Relaxed structures: In0.3125Ga0.6875As0.75Sb0.25/In0.25Al0.75As0.375Sb0.625 on InP(001)

Each layer is strained to the substrate's lattice, and an alloy is one quasirandom cell.

A superlattice of the two layers (Al19As29Ga15In14Sb19), relaxed in r2SCAN:
96
Lattice="8.3226 0 0 0 8.3226 0 0 0 36.4898" pbc="T T T"
Ga 0.043 4.204 0.517
Ga 4.102 4.259 0.529
Ga 4.178 8.241 0.615
In 8.276 8.281 0.657
As 2.08 4.151 1.944
As 2.193 0 2.01
Sb 6.224 4.263 2.095
As 6.096 8.215 2.138
In 2.131 2.061 3.606
In 2.183 6.241 3.551
In 6.191 1.979 3.704
Ga 6.107 6.346 3.689
Sb 8.254 6.375 5.144
As 0.024 1.897 5.186
As 4.204 6.284 5.243
As 4.136 2.054 5.318
In 8.31 4.057 6.604
Ga 4.173 4.183 6.57
Ga 4.156 -0.001 6.755
Ga 0.005 0.055 6.824
As 2.094 0.009 8.194
As 6.228 0.019 8.208
Sb 2.183 4.166 8.233
Sb 6.136 4.15 8.252
Ga 2.126 1.98 9.687
Ga 6.197 1.989 9.711
Ga 6.213 6.339 9.686
Ga 2.11 6.354 9.674
As 0.005 2.112 11.015
As 0.012 6.21 11.001
As 4.158 2.01 11.121
As 4.148 6.307 11.113
Ga 4.097 4.147 12.416
Ga 0.065 4.169 12.407
Ga 4.164 0.006 12.567
In 8.298 8.31 12.575
As 2.088 4.126 13.849
As 2.179 0.021 13.975
Sb 6.233 4.21 13.954
As 6.123 8.271 14.05
In 2.189 6.215 15.451
Ga 6.125 6.326 15.506
In 2.096 2.085 15.564
In 6.233 2.001 15.664
Sb 8.236 6.288 17.034
As 4.251 6.273 17.089
As 0.03 2.017 17.222
As 4.137 2.044 17.227
Al 4.207 4.19 18.424
Al 8.285 4.105 18.497
Al 4.175 8.289 18.597
Al 0.002 0.033 18.7
Sb 2.11 4.289 19.982
As 2.119 8.209 20.007
Sb 6.216 4.155 20.104
As 6.217 8.321 20.071
In 2.09 2.011 21.541
Al 6.257 1.966 21.569
Al 2.115 6.348 21.619
Al 6.223 6.351 21.584
As 8.313 6.287 22.891
As 8.237 2.057 22.978
As 4.19 6.287 23.067
Sb 4.251 2.071 23.282
In 8.279 4.195 24.498
In 8.284 8.309 24.548
Al 4.198 4.354 24.645
Al 4.191 8.159 24.676
Sb 2.113 4.303 26.246
Sb 2.117 8.187 26.249
Sb 6.202 4.214 26.361
Sb 6.197 8.274 26.352
In 2.123 2.071 27.874
Al 6.223 2.063 27.897
Al 1.975 6.262 28.011
Al 6.352 6.262 28.011
Sb 4.173 6.285 29.509
As 8.315 6.297 29.489
Sb 4.252 2.009 29.63
Sb 8.255 2.04 29.565
Al 8.297 4.304 30.922
Al 4.197 4.182 31.056
Al 8.305 8.186 31.119
Al 4.197 8.262 31.271
Sb 2.048 4.277 32.52
As 2.042 8.174 32.527
Sb 6.288 4.207 32.619
As 6.302 8.252 32.653
In 1.956 1.981 34.049
Al 6.375 1.986 34.05
Al 2.084 6.332 34.162
Al 6.246 6.314 34.209
As 0.02 6.202 35.538
Sb 4.249 2.049 35.594
As 8.219 2.125 35.65
As 4.145 6.292 35.582
